Relaxed surfaces of Cs3K3Mg5F16 (I4mm)

Miller indices refer to the conventional cell with roughly a = 4.0 Å, c = 46.8 Å. A slab's termination, or an adsorbate's site, needn't be the most stable one. Unless it was free, the lattice is the bulk crystal's, which may come from another functional.

A (001) slab (3 Cs, 16 F, 3 K and 5 Mg atoms), relaxed in r2SCAN+rVV10 with the first 17 atoms held:
27
Lattice="4.0501 0 0 0 4.0501 0 0 0 36.911" pbc="T T F"
K 0 0 12.397
F 2.025 2.025 12.414
F 2.025 0 14.33
F 0 2.025 14.33
Mg 2.025 2.025 14.381
Cs 0 0 16.498
F 2.025 2.025 16.497
Mg 2.025 2.025 18.614
F 2.025 0 18.665
F 0 2.025 18.665
K 0 0 20.6
F 2.025 2.025 20.581
F 2.025 0 22.544
F 0 2.025 22.544
Mg 2.025 2.025 22.541
K 0 0 24.501
F 2.025 2.025 24.501
Cs 0 0 8.183
F 2.025 2.025 8.473
F 2.025 0 10.46
F 0 2.025 10.46
Mg 2.025 2.025 10.45
F 2.025 0 26.451
F 0 2.025 26.451
Mg 2.025 2.025 26.464
F 2.025 2.025 28.44
Cs 0 0 28.727

A (103) slab (9 Cs, 48 F, 9 K and 15 Mg atoms), relaxed in r2SCAN+rVV10 with the first 45 atoms held:
81
Lattice="4.0501 0 0 -2.025 24.1926 0 0 0 31.2663" pbc="T T F"
F 0 20.131 12.61
Mg 2.025 20.123 12.608
F 0 4.388 12.711
Mg 0 12.443 12.708
F 2.025 12.432 12.705
F 2.025 22.021 13.101
K 2.025 6.261 13.196
F 0 14.361 13.206
F 0 23.876 13.582
Mg 2.025 23.925 13.595
F 0 8.143 13.685
Cs 0 17.424 14
F 0 1.781 14.126
K 2.025 10.037 14.176
F 2.025 19.623 14.571
Mg 0 3.83 14.658
F 2.025 3.88 14.671
F 0 11.923 14.665
K 0 21.496 15.057
F 0 5.734 15.152
Cs 2.025 14.122 15.236
F 2.025 23.367 15.542
Mg 0 7.632 15.644
F 2.025 7.634 15.645
F 2.025 17.186 16.031
Cs 2.025 1.273 16.086
F 0 9.529 16.136
F 0 19.114 16.531
Mg 2.025 19.106 16.529
F 0 3.371 16.631
Mg 0 11.426 16.628
F 2.025 11.415 16.625
F 2.025 21.004 17.021
K 2.025 5.244 17.117
F 0 13.344 17.126
F 0 22.859 17.502
Mg 2.025 22.908 17.515
F 0 7.126 17.605
Cs 0 16.407 17.921
F 0 0.764 18.047
K 2.025 9.02 18.096
F 2.025 18.606 18.491
Mg 0 2.813 18.578
F 2.025 2.863 18.591
F 0 10.906 18.586
F 2.025 19.573 8.139
Mg 2.025 21.312 8.825
F 0 21.405 8.8
F 2.025 23.249 9.178
F 2.025 0.942 9.636
Mg 0 0.878 9.754
Cs 0 18.503 9.778
F 0 2.932 10.092
F 2.025 4.913 10.701
F 2.025 20.781 10.726
Mg 0 4.821 10.778
K 0 22.556 11.103
F 0 6.763 11.204
F 0 0.284 11.669
Mg 0 8.621 11.802
F 2.025 8.644 11.791
Cs 2.025 2.328 12.101
F 2.025 18.239 12.136
F 0 10.553 12.167
K 0 20.537 18.767
F 0 4.734 19.048
Cs 2.025 13.035 19.116
F 2.025 22.369 19.423
Mg 0 6.608 19.505
F 2.025 6.643 19.525
F 0 8.522 20.008
Cs 2.025 0.185 20.169
F 0 2.422 20.514
Mg 0 10.381 20.522
F 2.025 10.396 20.557
K 2.025 4.224 20.835
F 0 12.265 21.199
F 0 6.166 21.447
K 2.025 7.901 21.797
F 0 9.794 22.464
Cs 2.025 11.665 23.118

A (101) slab (9 Cs, 48 F, 9 K and 15 Mg atoms), relaxed in r2SCAN+rVV10 with the first 29 atoms held:
81
Lattice="4.0501 0 0 -2.025 23.5048 0 0 0 28.2125" pbc="T T F"
F 0 17.573 11.952
Cs 0 20.726 12.225
F 2.025 22.988 12.421
K 2.025 1.412 12.587
F 0 3.338 12.754
Cs 2.025 5.497 12.941
F 0 7.657 13.128
K 2.025 9.584 13.294
F 0 11.521 13.462
K 2.025 13.471 13.63
F 0 15.412 13.798
Cs 2.025 17.675 13.994
F 2.025 20.83 14.267
F 0 22.814 14.438
Mg 2.025 22.805 14.437
F 0 1.254 14.606
Mg 0 3.214 14.776
F 2.025 3.163 14.772
F 0 5.323 14.958
Mg 0 7.431 15.141
F 2.025 7.483 15.145
F 0 9.391 15.31
Mg 0 11.344 15.479
F 2.025 11.347 15.479
F 0 13.297 15.648
Mg 0 15.249 15.817
F 2.025 15.238 15.816
F 0 17.224 15.987
Cs 0 20.377 16.26
Cs 0 21.559 8.025
F 2.025 23.462 8.406
Cs 2.025 5.92 8.649
K 2.025 1.899 8.767
F 0 3.657 8.766
F 0 8.029 9.136
K 2.025 9.909 9.464
F 0 11.857 9.514
K 2.025 13.717 9.806
F 0 15.761 9.807
Cs 2.025 17.775 9.942
F 2.025 21.185 9.988
F 0 23.157 10.368
Mg 2.025 23.184 10.439
F 0 1.62 10.609
F 2.025 3.577 10.717
Mg 0 3.63 10.762
F 0 5.682 10.793
Mg 0 7.748 11.108
F 2.025 7.767 11.064
F 0 9.715 11.307
Mg 0 11.668 11.501
F 2.025 11.676 11.48
F 0 13.637 11.623
F 2.025 15.579 11.749
Mg 0 15.578 11.85
F 2.025 22.735 16.383
K 2.025 1.1 16.718
F 0 3.026 16.762
Cs 2.025 5.139 17.039
F 0 7.263 17.13
K 2.025 9.182 17.388
F 0 11.077 17.423
K 2.025 13.111 17.703
F 0 14.962 17.773
F 2.025 20.645 18.273
Mg 2.025 22.542 18.346
F 0 22.597 18.395
Cs 2.025 17.499 18.61
F 0 0.992 18.658
Mg 0 2.94 18.762
F 2.025 2.913 18.871
F 0 4.951 19.117
Mg 0 6.999 19.112
F 2.025 7.002 19.228
F 0 8.928 19.354
Mg 0 10.895 19.369
F 2.025 10.85 19.412
F 0 12.774 19.676
Mg 0 14.727 19.73
F 2.025 14.652 19.762
F 0 16.525 20.233

A (116) slab (12 Cs, 64 F, 12 K and 20 Mg atoms), relaxed in r2SCAN+rVV10 with the first 40 atoms held:
108
Lattice="5.7277 0 0 0 24.9438 0 0 0 27.1344" pbc="T T F"
Cs 2.864 17.149 11.662
Mg 0 1.714 12.1
F 1.432 22.484 12.094
F 4.296 22.484 12.094
F 1.432 6.229 12.231
F 4.296 6.229 12.231
Mg 2.864 10.361 12.222
F 1.432 14.523 12.224
F 4.296 14.523 12.224
Cs 0 19.859 12.656
F 0 3.701 12.829
Cs 2.864 3.701 12.829
F 2.864 20.121 12.752
K 0 12.201 12.897
F 2.864 12.201 12.897
F 1.432 1.172 13.426
F 4.296 1.172 13.426
Mg 2.864 21.983 13.435
Mg 0 5.687 13.558
F 1.432 9.87 13.567
F 4.296 9.87 13.567
Mg 2.864 14.041 13.572
K 0 23.808 14.105
F 2.864 23.824 14.111
F 0 7.534 14.235
K 2.864 7.552 14.242
F 2.864 15.902 14.255
Cs 0 16.163 14.35
Mg 2.864 0.727 14.788
F 1.432 21.498 14.783
F 4.296 21.498 14.783
F 1.432 5.243 14.92
F 4.296 5.243 14.92
Mg 0 9.375 14.911
F 1.432 13.537 14.912
F 4.296 13.537 14.912
Cs 2.864 18.872 15.345
F 0 19.135 15.441
Cs 0 2.714 15.517
F 2.864 2.714 15.517
F 2.883 13.914 7.807
F 2.865 17.449 7.999
F 2.274 2.324 8.088
F 0.293 10.338 8.305
Mg 2.868 15.627 8.399
K 2.733 9.174 8.733
Cs 0.006 18.216 8.726
K 0.18 0.594 8.753
Cs 5.72 5.01 9.238
Cs 2.892 21.259 9.541
F 1.42 23.54 9.529
F 4.395 23.577 9.483
F 1.474 7.227 9.646
F 4.202 7.265 9.616
F 1.416 15.592 9.623
F 4.316 15.603 9.627
Mg 2.799 2.862 9.739
Mg 0.018 11.358 9.764
F 2.866 4.721 10.074
F 0.017 20.997 10.054
F 5.719 13.196 10.18
K 2.86 13.192 10.309
F 4.352 2.169 10.578
Mg 0.012 22.944 10.718
F 1.38 2.165 10.757
F 4.219 10.868 10.768
Mg 2.859 6.693 10.87
F 1.465 10.9 10.885
Mg 0 15.06 10.902
K 2.889 24.672 11.394
K 5.713 8.373 11.477
F 0.002 16.955 11.514
F 0 24.825 11.485
F 2.85 8.554 11.591
F 0.028 11.222 15.47
K 2.819 11.204 15.705
F 1.378 0.23 16.028
Mg 0.001 21.033 16.047
F 4.328 0.247 16.071
Mg 2.917 4.632 16.237
F 4.247 8.96 16.155
Mg 5.709 13.041 16.276
F 1.239 8.84 16.526
K 5.382 6.756 16.59
F 0.024 22.799 16.713
F 2.858 6.505 16.786
K 2.849 23.224 16.915
F 5.693 15.035 16.957
Cs 2.811 14.691 17.44
Mg 0 24.571 17.417
F 1.29 12.437 17.545
F 4.285 12.495 17.456
F 1.368 20.494 17.522
F 4.366 20.495 17.517
F 1.669 4.1 17.602
F 4.519 4.527 17.638
Mg 2.256 7.89 17.863
K 5.304 10.381 18.225
Cs 5.719 17.585 18.166
Mg 2.868 20.16 18.482
F 4.332 24.384 18.646
F 1.415 24.564 18.628
F 0.948 6.628 18.743
Mg 0.349 4.752 18.77
F 3.259 8.903 18.981
F 2.866 18.426 19.014
Cs 2.996 1.859 19.338
F 0.226 3.507 20.078

A (112) slab (12 Cs, 64 F, 12 K and 20 Mg atoms), relaxed in r2SCAN+rVV10 with the first 43 atoms held:
108
Lattice="5.7277 0 0 0 23.5919 0 0 0 29.2174" pbc="T T F"
F 1.432 11.827 12.499
F 4.296 11.827 12.499
Mg 2.864 23.242 12.453
K 0 1.581 12.689
F 2.864 1.597 12.691
Mg 2.864 3.55 12.93
F 1.432 15.703 12.973
F 4.296 15.703 12.973
Cs 0 5.651 13.187
F 2.864 5.651 13.187
Mg 2.864 7.752 13.444
K 0 9.723 13.685
F 2.864 9.704 13.682
Mg 2.864 11.65 13.92
F 1.432 23.077 13.875
F 4.296 23.077 13.875
K 0 13.595 14.158
F 2.864 13.596 14.158
F 1.432 3.325 14.345
F 4.296 3.325 14.345
Mg 2.864 15.541 14.396
F 2.864 17.508 14.637
Cs 0 17.784 14.671
F 1.432 7.629 14.871
F 4.296 7.629 14.871
Cs 2.864 20.649 15.021
F 0 20.926 15.055
F 1.432 11.479 15.342
F 4.296 11.479 15.342
Mg 0 22.895 15.296
F 0 1.25 15.534
K 2.864 1.233 15.532
Mg 0 3.202 15.772
F 1.432 15.355 15.816
F 4.296 15.355 15.816
F 0 5.303 16.029
Cs 2.864 5.303 16.029
Mg 0 7.404 16.286
F 0 9.356 16.525
K 2.864 9.375 16.527
F 1.432 22.73 16.718
F 4.296 22.73 16.718
Mg 0 11.302 16.763
F 4.198 0.269 8.415
Cs 3.038 21.246 8.922
F 0.241 21.826 9.203
F 1.137 8.223 9.308
F 0.173 2.054 9.587
Mg 5.592 0.01 9.678
F 5.687 5.451 9.698
Cs 2.828 6.133 9.764
F 1.382 12.133 9.823
K 2.889 1.787 9.873
F 1.319 16.212 10.231
F 4.236 16.204 10.227
Mg 0.023 3.744 10.351
K 2.755 10.314 10.694
Mg 0.083 8.383 10.784
F 5.432 10.2 10.848
F 1.424 0.027 10.927
K 2.747 14.32 10.866
F 4.325 23.585 11.116
Mg 0.094 12.149 11.184
F 4.221 3.625 11.414
F 1.555 3.717 11.417
F 5.566 13.976 11.389
Mg 5.645 16.014 11.465
Cs 2.798 18.071 11.461
F 4.247 7.878 11.801
F 5.661 18.004 11.989
F 2.863 21.369 11.988
F 1.442 7.999 12.058
Cs 0.012 20.879 12.065
K 2.851 13.237 16.762
F 0.079 13.261 17.005
F 1.491 3.016 17.068
F 4.29 3.049 17.082
Mg 0.002 15.216 17.166
Cs 2.865 17.629 17.445
F 1.417 7.371 17.617
F 5.706 17.105 17.739
F 4.335 7.326 17.752
F 3.022 20.593 17.94
F 4.248 11.353 18.031
Cs 0.097 20.531 18.089
Mg 2.777 22.632 18.054
F 2.98 0.903 18.215
F 1.419 11.147 18.3
K 0.133 1.149 18.619
Mg 2.947 2.904 18.63
F 4.364 14.877 18.696
F 1.344 14.985 18.706
F 2.994 5.099 18.892
Mg 2.75 6.99 18.949
F 2.97 9.051 19.193
K 0.045 8.804 19.485
Mg 3.071 10.909 19.465
F 1.555 22.322 19.461
K 0.011 12.75 19.728
Mg 2.846 14.677 19.746
F 4.321 2.624 19.883
F 1.537 2.768 19.859
F 2.693 12.841 20.05
Cs 5.708 4.785 20.51
F 1.688 7.161 20.481
Cs 0.004 17.081 20.6
F 4.492 10.863 20.697
F 2.888 16.103 20.904
